Relaxed structures from a DFT study of O on Cl's site in free-standing monolayer ZrNCl (β)

They can include metastable forms and reference structures, such as a clean host or a free molecule. Learned potentials proposed many of the starting structures, and made any amorphous part.

A slab (Cl53N54OZr54, charge +1), relaxed in HSE06:
162
Lattice="16.2183 9.3637 0 -16.2183 9.3637 0 0 0 22" pbc="T T F"
Cl 0 2.08 7.882
Cl -5.399 5.197 7.928
Cl -1.809 5.209 7.911
Cl 1.809 5.209 7.911
Cl 5.399 5.197 7.928
Cl -10.775 8.3 7.901
Cl -7.192 8.316 7.922
Cl -3.605 8.331 7.918
Cl 3.605 8.331 7.918
Cl 7.192 8.316 7.922
Cl 10.775 8.3 7.901
Cl 0 8.365 7.901
Cl -12.603 11.445 7.911
Cl -9.002 11.439 7.918
Cl -5.406 11.443 7.925
Cl 5.406 11.442 7.925
Cl 9.002 11.439 7.918
Cl 12.604 11.445 7.911
Cl -1.805 11.46 7.923
Cl 1.805 11.459 7.923
Cl -7.221 14.553 7.922
Cl -3.612 14.558 7.918
Cl 0 14.572 7.929
Cl 3.612 14.558 7.918
Cl 7.221 14.553 7.922
Cl -1.806 17.675 7.911
Cl 1.806 17.675 7.911
Zr -3.581 4.147 9.733
Zr 3.58 4.147 9.733
Zr -7.194 4.153 9.716
Zr 0 4.183 9.679
Zr 7.194 4.153 9.716
Zr -8.996 7.273 9.711
Zr -5.393 7.273 9.716
Zr -1.803 7.301 9.699
Zr 1.802 7.301 9.699
Zr 5.393 7.273 9.716
Zr 8.996 7.273 9.711
Zr -14.397 10.392 9.679
Zr -10.795 10.393 9.699
Zr -7.2 10.396 9.716
Zr -3.603 10.412 9.717
Zr 0 10.419 9.711
Zr 3.603 10.412 9.717
Zr 7.2 10.396 9.716
Zr 10.795 10.393 9.699
Zr 14.397 10.392 9.679
Zr -5.416 13.52 9.716
Zr -1.801 13.539 9.717
Zr 1.801 13.539 9.717
Zr 5.415 13.52 9.716
Zr -3.621 16.635 9.699
Zr 3.62 16.635 9.699
Zr 0 16.672 9.734
N 0 6.3 10.126
N -12.563 9.333 10.125
N 12.563 9.333 10.125
N 0 0.042 10.155
N -5.395 3.113 10.162
N -1.765 3.099 10.156
N 1.765 3.099 10.155
N 5.395 3.113 10.162
N -10.796 6.231 10.162
N -7.196 6.234 10.167
N -3.593 6.235 10.162
N 3.593 6.235 10.162
N 7.196 6.234 10.167
N 10.795 6.232 10.163
N -8.994 9.352 10.162
N -5.398 9.358 10.17
N -1.802 9.381 10.163
N 1.802 9.381 10.163
N 5.397 9.357 10.17
N 8.994 9.352 10.163
N -7.217 12.478 10.17
N -3.605 12.493 10.171
N 0 12.497 10.168
N 3.605 12.493 10.171
N 7.216 12.478 10.17
N -1.803 15.618 10.162
N 1.802 15.617 10.162
N 0 4.268 11.798
N -14.323 10.35 11.797
N 14.323 10.349 11.797
N -3.584 4.149 11.87
N 3.584 4.149 11.869
N -7.194 4.153 11.873
N 7.194 4.153 11.873
N -8.998 7.274 11.87
N -5.394 7.272 11.873
N -1.811 7.3 11.864
N 1.811 7.3 11.864
N 5.393 7.272 11.873
N 8.998 7.274 11.871
N -10.792 10.401 11.863
N -7.201 10.397 11.875
N -3.604 10.412 11.875
N 0 10.416 11.871
N 3.604 10.412 11.875
N 7.2 10.397 11.875
N 10.791 10.401 11.863
N -5.415 13.519 11.875
N -1.801 13.539 11.873
N 1.801 13.539 11.873
N 5.415 13.519 11.875
N -3.616 16.628 11.863
N 3.616 16.628 11.863
N 0 16.669 11.869
Zr 0 0.15 12.336
Zr -1.671 3.044 12.337
Zr 1.671 3.044 12.337
Zr -5.374 3.117 12.321
Zr 5.374 3.117 12.321
Zr -10.804 6.236 12.325
Zr -7.195 6.233 12.326
Zr -3.586 6.215 12.321
Zr 3.586 6.215 12.321
Zr 7.194 6.233 12.326
Zr 10.804 6.236 12.325
Zr 0 6.271 12.303
Zr -12.588 9.347 12.302
Zr 12.588 9.347 12.302
Zr -9.003 9.358 12.325
Zr -5.397 9.356 12.328
Zr -1.802 9.371 12.325
Zr 1.802 9.371 12.325
Zr 5.397 9.356 12.328
Zr 9.002 9.357 12.325
Zr -7.219 12.478 12.328
Zr -3.603 12.495 12.328
Zr 0 12.499 12.326
Zr 3.603 12.495 12.328
Zr 7.218 12.478 12.328
Zr -1.788 15.634 12.321
Zr 1.788 15.634 12.321
O 0 2.079 13.218
Cl -3.565 2.06 14.105
Cl 3.565 2.06 14.105
Cl -8.999 5.194 14.117
Cl -5.391 5.192 14.118
Cl -1.765 5.176 14.106
Cl 1.765 5.176 14.106
Cl 5.391 5.192 14.118
Cl 8.998 5.194 14.117
Cl -10.795 8.312 14.114
Cl -7.197 8.315 14.117
Cl -3.596 8.322 14.117
Cl 0 8.342 14.115
Cl 3.596 8.322 14.117
Cl 7.196 8.315 14.117
Cl 10.794 8.312 14.114
Cl -14.419 8.368 14.105
Cl 14.419 8.367 14.105
Cl -9.013 11.436 14.117
Cl -5.406 11.443 14.118
Cl 5.406 11.443 14.118
Cl 9.013 11.436 14.117
Cl -1.802 11.456 14.117
Cl 1.802 11.456 14.117
Cl -3.609 14.571 14.117
Cl 0 14.582 14.117
Cl 3.609 14.571 14.117

A slab (Cl53N54OZr54, charge +1), relaxed in HSE06:
162
Lattice="16.2183 9.3637 0 -16.2183 9.3637 0 0 0 22" pbc="T T F"
Cl -0.085 2.13 7.715
Cl -5.435 5.219 7.931
Cl -1.828 5.231 7.877
Cl 1.817 5.225 7.866
Cl 5.41 5.162 7.92
Cl -3.633 8.337 7.918
Cl 3.614 8.343 7.904
Cl 7.188 8.317 7.915
Cl 10.761 8.298 7.885
Cl -0.003 8.38 7.885
Cl -12.567 11.424 7.856
Cl -5.432 11.433 7.934
Cl -1.806 11.465 7.915
Cl 1.819 11.481 7.921
Cl 5.403 11.473 7.934
Cl 8.983 11.463 7.918
Cl 12.576 11.453 7.877
Cl -7.231 14.533 7.921
Cl -3.616 14.547 7.904
Cl 0.036 14.582 7.92
Cl -1.815 17.663 7.866
Cl 1.844 17.657 7.856
Cl -9.049 5.253 7.961
Cl -7.272 8.331 7.961
Cl -9.044 11.41 7.968
Cl 3.617 14.612 7.968
Cl -10.99 8.426 8.084
Zr 1.671 1.116 9.364
Zr -0.017 4.229 9.617
Zr 14.349 10.385 9.617
Zr -7.206 4.168 9.732
Zr -3.593 4.155 9.709
Zr 3.603 4.171 9.684
Zr -5.41 7.277 9.732
Zr -1.817 7.314 9.684
Zr 1.805 7.318 9.672
Zr 5.405 7.286 9.704
Zr 8.994 7.275 9.702
Zr -7.221 10.397 9.745
Zr -3.615 10.41 9.716
Zr -0.002 10.422 9.702
Zr 3.608 10.42 9.714
Zr 7.197 10.411 9.716
Zr 10.778 10.401 9.684
Zr -9.008 13.514 9.726
Zr -5.418 13.514 9.714
Zr -1.805 13.525 9.704
Zr 1.813 13.53 9.726
Zr 5.406 13.54 9.745
Zr -3.633 16.626 9.672
Zr -0.009 16.643 9.684
Zr -9.021 7.289 9.783
Zr -10.844 10.433 9.827
Zr 3.563 16.66 9.827
N -0.006 0.053 10.051
N -1.754 3.093 10.098
N 1.753 3.1 10.051
N 3.6 6.237 10.127
N -0.004 6.307 10.092
N 12.556 9.335 10.092
N 1.805 9.389 10.147
N -5.427 15.591 10.147
N -1.799 15.613 10.127
N -5.397 3.125 10.152
N -3.603 6.233 10.152
N 7.198 6.227 10.16
N -10.843 6.266 10.226
N -7.222 6.251 10.196
N -9.046 9.378 10.226
N -5.416 9.357 10.181
N -1.808 9.384 10.152
N 5.4 9.366 10.163
N 8.989 9.358 10.152
N -10.818 12.456 10.189
N -7.221 12.474 10.185
N -3.609 12.489 10.163
N 0.008 12.502 10.16
N 3.607 12.502 10.185
N 7.209 12.497 10.181
N 1.824 15.626 10.189
N -12.927 9.544 10.395
N -13.919 10.117 11.409
N 0.033 4.252 11.739
N 14.354 10.33 11.739
N -3.534 4.121 11.834
N 3.604 4.155 11.81
N -1.805 7.294 11.84
N 1.812 7.3 11.826
N 10.801 10.401 11.84
N -3.614 16.629 11.826
N 0.006 16.65 11.81
N -7.182 4.153 11.878
N 7.186 4.152 11.879
N -9.004 7.279 11.923
N -5.385 7.265 11.878
N 5.395 7.277 11.852
N 8.999 7.278 11.854
N -7.202 10.397 11.897
N -3.605 10.409 11.868
N -0.001 10.416 11.854
N 3.604 10.414 11.867
N 7.203 10.403 11.868
N -5.415 13.521 11.867
N -1.803 13.538 11.852
N 1.799 13.549 11.879
N 5.415 13.524 11.897
N -12.593 7.31 11.954
N -10.825 10.372 11.954
Zr -0.019 0.06 12.186
Zr -1.653 3.035 12.23
Zr 1.741 3.107 12.186
Zr -5.356 3.11 12.297
Zr 5.385 3.138 12.342
Zr -7.179 6.226 12.342
Zr -3.57 6.205 12.297
Zr 3.59 6.237 12.28
Zr 7.198 6.243 12.31
Zr 10.803 6.238 12.302
Zr 0.006 6.278 12.261
Zr 12.587 9.341 12.261
Zr -5.385 9.351 12.33
Zr -1.801 9.37 12.306
Zr 1.801 9.374 12.302
Zr 5.399 9.361 12.315
Zr 9.005 9.36 12.306
Zr -7.21 12.486 12.335
Zr -3.605 12.492 12.315
Zr -0.005 12.493 12.31
Zr 3.602 12.486 12.335
Zr 7.229 12.474 12.33
Zr -1.804 15.621 12.28
Zr 1.777 15.616 12.342
Zr -8.971 9.359 12.373
Zr 5.429 15.575 12.373
Zr -12.483 9.288 12.635
O 0.284 1.917 12.959
Cl 1.776 5.138 14.032
Cl 14.459 8.378 14.032
Cl -3.497 2.043 14.055
Cl 3.465 2.09 14.132
Cl -1.716 5.128 14.055
Cl -5.349 5.169 14.102
Cl 5.364 5.189 14.104
Cl 8.999 5.204 14.107
Cl -7.171 8.313 14.139
Cl -3.575 8.309 14.104
Cl 0.009 8.324 14.087
Cl 3.59 8.309 14.093
Cl 7.197 8.312 14.101
Cl 10.816 8.315 14.087
Cl -14.494 8.439 14.131
Cl -5.398 11.45 14.117
Cl 5.406 11.435 14.117
Cl 9.037 11.427 14.104
Cl -9.022 11.452 14.143
Cl -1.797 11.46 14.101
Cl 1.795 11.453 14.107
Cl 7.236 14.539 14.139
Cl -3.599 14.585 14.093
Cl -0.01 14.609 14.104
Cl 3.592 14.573 14.143
Cl -10.716 8.268 14.285

A slab (Cl53N54OZr54, net moment 1 μB), relaxed in HSE06:
162
Lattice="16.2183 9.3637 0 -16.2183 9.3637 0 0 0 22" pbc="T T F"
Cl -0.08 2.127 7.704
Cl -5.432 5.217 7.923
Cl -1.825 5.229 7.871
Cl 1.819 5.222 7.861
Cl 5.411 5.16 7.915
Cl -14.368 8.298 7.856
Cl -3.63 8.336 7.914
Cl 3.615 8.339 7.901
Cl 7.19 8.315 7.911
Cl 10.765 8.297 7.878
Cl -0.001 8.377 7.878
Cl -12.569 11.415 7.856
Cl -5.428 11.433 7.929
Cl -1.804 11.464 7.911
Cl 1.82 11.478 7.919
Cl 5.405 11.469 7.929
Cl 8.986 11.461 7.914
Cl 12.579 11.45 7.871
Cl -7.228 14.533 7.918
Cl -3.612 14.548 7.9
Cl 0.039 14.582 7.915
Cl -1.81 17.662 7.861
Cl -9.048 5.253 7.961
Cl -7.272 8.331 7.961
Cl -9.043 11.408 7.97
Cl 3.62 14.612 7.97
Cl -10.988 8.425 8.077
Zr 1.669 1.117 9.37
Zr -0.015 4.226 9.62
Zr 14.353 10.385 9.62
Zr -7.202 4.17 9.74
Zr -3.592 4.155 9.714
Zr 3.609 4.166 9.693
Zr -5.41 7.274 9.74
Zr -1.814 7.313 9.69
Zr 1.807 7.316 9.678
Zr 5.406 7.28 9.712
Zr 8.999 7.276 9.708
Zr -3.617 10.411 9.724
Zr 0 10.418 9.708
Zr 3.612 10.419 9.722
Zr 7.196 10.411 9.724
Zr 10.78 10.399 9.69
Zr -9.01 13.513 9.735
Zr -5.415 13.511 9.722
Zr -1.799 13.527 9.712
Zr 1.813 13.531 9.735
Zr -3.63 16.626 9.678
Zr -0.001 16.64 9.693
Zr -12.646 7.308 9.847
Zr -9.027 7.293 9.797
Zr -10.85 10.419 9.847
Zr -7.218 10.398 9.755
Zr 5.407 13.536 9.755
N -0.004 0.052 10.048
N 1.754 3.099 10.048
N -1.756 3.095 10.094
N 3.597 6.234 10.128
N -0.002 6.301 10.09
N 12.563 9.336 10.09
N 1.809 9.386 10.147
N -5.422 15.588 10.147
N -1.798 15.616 10.128
N -5.393 3.119 10.151
N -3.596 6.233 10.151
N 7.205 6.232 10.16
N -7.223 6.251 10.197
N -5.412 9.35 10.181
N -9.038 9.384 10.229
N -1.81 9.384 10.151
N 5.402 9.358 10.164
N 8.989 9.361 10.151
N -10.814 12.453 10.19
N -7.221 12.477 10.186
N -3.601 12.491 10.164
N 0.008 12.493 10.16
N 3.605 12.5 10.186
N 7.218 12.497 10.181
N 1.829 15.624 10.19
N 5.374 15.619 10.229
N -12.94 9.552 10.42
N -13.936 10.127 11.43
N 0.034 4.25 11.741
N 14.357 10.33 11.74
N -3.528 4.118 11.839
N 3.592 4.147 11.817
N -1.804 7.29 11.845
N 1.816 7.293 11.831
N 10.806 10.402 11.845
N -3.605 16.63 11.831
N 0.007 16.664 11.817
N -7.182 4.145 11.885
N -8.989 7.271 11.934
N -5.379 7.268 11.885
N 5.395 7.278 11.859
N 9 7.276 11.86
N -7.205 10.394 11.907
N -3.598 10.407 11.874
N 0.001 10.416 11.86
N 3.6 10.406 11.874
N 7.209 10.398 11.874
N -9.019 13.515 11.887
N -5.41 13.528 11.874
N -1.803 13.538 11.859
N 1.806 13.538 11.887
N 5.417 13.527 11.907
N -12.61 7.295 11.973
N -10.821 10.395 11.973
Zr -0.009 0.065 12.186
Zr -1.649 3.033 12.23
Zr 1.74 3.097 12.187
Zr -5.353 3.111 12.295
Zr 5.389 3.145 12.342
Zr -7.173 6.222 12.34
Zr -3.569 6.202 12.295
Zr 3.592 6.23 12.28
Zr 7.2 6.241 12.309
Zr 10.808 6.241 12.301
Zr 0.008 6.274 12.259
Zr 12.591 9.341 12.259
Zr -5.385 9.352 12.329
Zr -1.798 9.367 12.305
Zr 1.801 9.369 12.301
Zr 5.401 9.36 12.313
Zr 9.01 9.358 12.305
Zr -7.204 12.483 12.335
Zr -3.604 12.491 12.313
Zr -0.003 12.493 12.309
Zr 3.608 12.482 12.335
Zr 7.229 12.472 12.329
Zr -1.797 15.622 12.279
Zr 1.773 15.609 12.342
Zr -8.977 9.356 12.372
Zr 5.43 15.581 12.372
Zr -12.474 9.283 12.63
O 0.274 1.923 12.978
Cl 1.773 5.135 14.043
Cl 14.46 8.382 14.042
Cl -3.491 2.042 14.064
Cl 3.462 2.083 14.141
Cl -1.712 5.124 14.064
Cl -5.342 5.165 14.114
Cl 5.363 5.189 14.116
Cl 9.005 5.206 14.117
Cl -7.166 8.312 14.149
Cl -3.57 8.308 14.114
Cl 0.01 8.318 14.098
Cl 3.59 8.304 14.103
Cl 7.2 8.309 14.111
Cl 10.822 8.317 14.098
Cl -14.489 8.444 14.141
Cl 1.795 11.447 14.117
Cl 5.408 11.429 14.13
Cl 9.041 11.423 14.114
Cl -5.392 11.451 14.129
Cl -1.794 11.459 14.111
Cl 7.239 14.535 14.149
Cl -3.594 14.588 14.103
Cl -0.011 14.61 14.116
Cl -9.016 11.455 14.156
Cl 3.592 14.565 14.156
Cl -10.717 8.268 14.296

A slab (Cl53N54OZr54, charge -1), relaxed in HSE06:
162
Lattice="16.2183 9.3637 0 -16.2183 9.3637 0 0 0 22" pbc="T T F"
Cl 0 2.08 7.869
Cl -5.4 5.197 7.922
Cl -1.809 5.212 7.904
Cl 1.809 5.211 7.904
Cl 5.4 5.197 7.922
Cl -10.771 8.298 7.895
Cl -7.19 8.316 7.917
Cl -3.604 8.333 7.913
Cl 3.604 8.333 7.913
Cl 7.19 8.316 7.917
Cl 10.771 8.298 7.895
Cl 0 8.369 7.895
Cl -12.601 11.443 7.904
Cl -9.001 11.438 7.913
Cl -5.406 11.443 7.92
Cl 5.406 11.443 7.92
Cl 9 11.438 7.913
Cl 12.601 11.443 7.904
Cl -1.806 11.461 7.917
Cl 1.806 11.461 7.917
Cl -7.222 14.552 7.917
Cl -3.613 14.559 7.913
Cl 0 14.571 7.921
Cl 3.613 14.559 7.913
Cl 7.222 14.552 7.917
Cl -1.808 17.674 7.904
Cl 1.808 17.675 7.904
Zr -3.579 4.146 9.746
Zr 3.579 4.146 9.746
Zr -7.193 4.153 9.729
Zr 0 4.183 9.687
Zr 7.193 4.153 9.729
Zr -12.598 7.272 9.712
Zr -8.995 7.273 9.724
Zr -5.392 7.272 9.729
Zr -1.802 7.301 9.712
Zr 1.802 7.301 9.712
Zr 5.392 7.272 9.729
Zr 8.995 7.273 9.724
Zr 12.598 7.272 9.712
Zr -14.397 10.392 9.687
Zr -10.796 10.393 9.712
Zr -7.2 10.396 9.729
Zr -3.603 10.413 9.729
Zr 0 10.42 9.724
Zr 3.603 10.413 9.729
Zr 7.2 10.396 9.729
Zr 10.796 10.393 9.712
Zr 14.397 10.392 9.687
Zr -5.416 13.52 9.729
Zr -1.801 13.54 9.729
Zr 1.801 13.54 9.729
Zr 5.416 13.52 9.729
Zr 0 16.674 9.744
N 0 6.301 10.126
N -12.562 9.332 10.126
N 12.562 9.332 10.126
N 0 0.043 10.154
N -1.764 3.098 10.154
N 1.764 3.098 10.154
N 5.395 3.113 10.164
N -10.794 6.231 10.165
N -7.195 6.233 10.17
N -3.593 6.236 10.164
N 3.593 6.235 10.164
N 7.195 6.233 10.17
N 10.794 6.231 10.165
N -8.993 9.352 10.165
N -5.397 9.358 10.173
N -1.802 9.383 10.165
N 1.801 9.383 10.165
N 5.397 9.358 10.173
N 8.992 9.352 10.165
N -7.216 12.477 10.173
N -3.606 12.493 10.173
N 0 12.498 10.169
N 3.605 12.493 10.173
N 7.216 12.477 10.173
N 10.823 12.477 10.164
N -1.802 15.617 10.163
N 1.802 15.617 10.163
N 0 4.267 11.798
N -14.324 10.35 11.798
N 14.324 10.35 11.798
N -3.585 4.149 11.872
N 3.584 4.149 11.872
N -7.195 4.154 11.878
N 7.195 4.154 11.878
N -8.998 7.274 11.876
N -5.394 7.273 11.878
N -1.811 7.301 11.867
N 1.811 7.301 11.867
N 5.394 7.273 11.878
N 8.998 7.274 11.876
N -10.792 10.4 11.867
N -7.2 10.398 11.88
N -3.604 10.412 11.88
N 0 10.417 11.876
N 3.604 10.412 11.88
N 7.2 10.398 11.88
N 10.792 10.4 11.867
N -5.415 13.519 11.88
N -1.801 13.538 11.877
N 1.801 13.538 11.877
N 5.415 13.519 11.88
N -3.617 16.628 11.867
N 3.616 16.628 11.867
N 0 16.668 11.871
Zr 0 0.152 12.327
Zr -1.669 3.044 12.328
Zr 1.67 3.044 12.327
Zr -5.373 3.117 12.314
Zr 5.373 3.117 12.314
Zr -10.805 6.237 12.32
Zr -7.194 6.233 12.321
Zr -3.586 6.214 12.314
Zr 3.585 6.214 12.314
Zr 7.194 6.233 12.321
Zr 10.804 6.237 12.32
Zr 0 6.271 12.295
Zr -12.589 9.347 12.294
Zr 12.589 9.347 12.295
Zr -9.003 9.357 12.32
Zr -5.397 9.355 12.323
Zr -1.802 9.371 12.32
Zr 1.802 9.371 12.32
Zr 5.397 9.355 12.323
Zr 9.003 9.358 12.32
Zr -7.219 12.478 12.323
Zr -3.603 12.495 12.323
Zr 0 12.5 12.321
Zr 3.603 12.495 12.323
Zr 7.219 12.479 12.323
Zr -1.788 15.634 12.313
Zr 1.787 15.634 12.313
O 0 2.08 13.223
Cl -3.562 2.06 14.117
Cl 3.562 2.06 14.117
Cl -8.999 5.194 14.13
Cl -5.392 5.193 14.13
Cl -1.764 5.174 14.117
Cl 1.764 5.174 14.117
Cl 5.392 5.192 14.13
Cl 8.999 5.194 14.13
Cl -10.795 8.311 14.126
Cl -7.198 8.315 14.13
Cl -3.597 8.323 14.13
Cl 0 8.342 14.127
Cl 3.596 8.322 14.13
Cl 7.197 8.315 14.13
Cl 10.795 8.311 14.127
Cl -14.42 8.368 14.116
Cl 14.42 8.368 14.116
Cl -9.014 11.436 14.13
Cl -5.407 11.443 14.131
Cl 5.406 11.443 14.131
Cl 9.014 11.436 14.13
Cl -1.803 11.455 14.13
Cl 1.802 11.455 14.13
Cl -3.609 14.57 14.13
Cl 0 14.579 14.129
Cl 3.609 14.57 14.13

A slab (Cl53N54OZr54, charge +2, net moment 1 μB), relaxed in rev-vdW-DF2:
162
Lattice="16.242 9.3773 0 -16.242 9.3773 0 0 0 22" pbc="T T F"
Cl -0.109 2.147 7.698
Cl -5.434 5.22 7.902
Cl -1.827 5.233 7.86
Cl 1.81 5.208 7.862
Cl 5.407 5.162 7.902
Cl -9.052 5.251 7.924
Cl -7.27 8.339 7.924
Cl -3.632 8.348 7.887
Cl 3.614 8.346 7.879
Cl 7.198 8.323 7.886
Cl 10.786 8.314 7.863
Cl -0.003 8.383 7.863
Cl -12.589 11.437 7.858
Cl -9.06 11.424 7.936
Cl -5.435 11.454 7.899
Cl -1.805 11.486 7.886
Cl 1.819 11.498 7.892
Cl 5.41 11.483 7.899
Cl 9.001 11.474 7.888
Cl 12.601 11.469 7.86
Cl -7.242 14.556 7.893
Cl -3.616 14.579 7.879
Cl 0.038 14.617 7.902
Cl 3.623 14.637 7.936
Cl -1.801 17.709 7.862
Cl 1.844 17.688 7.858
Cl -10.998 8.434 8.049
Zr 1.616 1.15 9.314
Zr -0.032 4.25 9.615
Zr 14.35 10.406 9.615
Zr -7.214 4.167 9.7
Zr -3.607 4.166 9.684
Zr 3.605 4.175 9.681
Zr -9.014 7.288 9.742
Zr -5.411 7.289 9.7
Zr -1.823 7.333 9.66
Zr 1.807 7.331 9.654
Zr 5.41 7.294 9.678
Zr 9.006 7.284 9.676
Zr -7.205 10.417 9.709
Zr -3.613 10.432 9.685
Zr 0 10.44 9.675
Zr 3.611 10.431 9.685
Zr 7.206 10.416 9.685
Zr 10.785 10.415 9.66
Zr -9.019 13.539 9.7
Zr -5.423 13.538 9.685
Zr -1.807 13.548 9.677
Zr 1.812 13.544 9.7
Zr 5.423 13.534 9.709
Zr -3.641 16.65 9.654
Zr -0.009 16.672 9.681
Zr -10.8 10.443 9.782
Zr 3.602 16.635 9.782
N -0.011 0.07 10.089
N -5.405 3.127 10.139
N -1.766 3.103 10.102
N 1.739 3.1 10.088
N -3.607 6.243 10.139
N 3.601 6.242 10.118
N 7.205 6.234 10.145
N 10.807 6.238 10.133
N -0.009 6.32 10.089
N -1.807 9.404 10.135
N 1.806 9.402 10.132
N 5.404 9.375 10.145
N 8.999 9.366 10.135
N 12.57 9.351 10.09
N -3.612 12.513 10.145
N 0.008 12.523 10.144
N -1.801 15.642 10.118
N -7.226 6.255 10.172
N -9.03 9.39 10.194
N -5.412 9.371 10.158
N -10.832 12.467 10.175
N -7.23 12.494 10.164
N 3.611 12.518 10.164
N 7.225 12.504 10.159
N 5.399 15.629 10.194
N 1.834 15.651 10.174
N -12.961 9.568 10.399
N -13.863 10.089 11.301
N -3.549 4.132 11.839
N 3.61 4.163 11.823
N -0.001 4.285 11.769
N -1.817 7.319 11.839
N 1.814 7.315 11.83
N 5.403 7.287 11.849
N 10.8 10.416 11.84
N 14.335 10.361 11.769
N -1.805 13.558 11.849
N -3.624 16.652 11.83
N 0.004 16.673 11.822
N -7.196 4.158 11.87
N 7.195 4.155 11.874
N -12.585 7.313 11.926
N -9.014 7.288 11.904
N -5.395 7.278 11.869
N 9.009 7.284 11.851
N -10.821 10.369 11.926
N -7.199 10.413 11.885
N -3.608 10.431 11.86
N 0.001 10.437 11.85
N 3.609 10.431 11.861
N 7.209 10.412 11.861
N -5.424 13.54 11.861
N 5.429 13.531 11.885
N 1.804 13.573 11.874
Zr -1.705 3.068 12.249
Zr 1.702 3.2 12.239
Zr 16.126 9.429 12.24
Zr -5.378 3.116 12.307
Zr 5.399 3.141 12.346
Zr -7.185 6.232 12.342
Zr -3.583 6.225 12.307
Zr 10.813 6.243 12.31
Zr -0.009 6.324 12.283
Zr 3.601 6.256 12.292
Zr 7.208 6.251 12.318
Zr 12.566 9.348 12.283
Zr -5.384 9.367 12.333
Zr -1.805 9.398 12.314
Zr 1.804 9.395 12.31
Zr 5.405 9.374 12.32
Zr 9.006 9.367 12.314
Zr -7.217 12.505 12.337
Zr -3.611 12.513 12.32
Zr -0.005 12.514 12.317
Zr 3.608 12.501 12.337
Zr 7.242 12.482 12.333
Zr -1.813 15.633 12.292
Zr 1.783 15.635 12.346
Zr -8.955 9.367 12.369
Zr 5.457 15.574 12.369
Zr -12.42 9.254 12.647
O 0.327 1.896 12.965
Cl -3.528 2.054 14.076
Cl 3.473 2.075 14.096
Cl -5.368 5.182 14.108
Cl -1.74 5.154 14.076
Cl 1.772 5.17 14.062
Cl 5.373 5.192 14.112
Cl 9.009 5.205 14.113
Cl -7.182 8.324 14.14
Cl -3.586 8.327 14.112
Cl 0.005 8.349 14.103
Cl 3.596 8.325 14.102
Cl 7.204 8.322 14.11
Cl 10.818 8.324 14.103
Cl 14.456 8.382 14.062
Cl -14.498 8.458 14.095
Cl 9.042 11.445 14.112
Cl -9.039 11.454 14.14
Cl -5.407 11.465 14.121
Cl -1.8 11.481 14.109
Cl 1.801 11.477 14.113
Cl 5.413 11.454 14.121
Cl -3.606 14.604 14.103
Cl -0.005 14.631 14.112
Cl 3.607 14.604 14.14
Cl 7.247 14.561 14.141
Cl -10.716 8.271 14.302
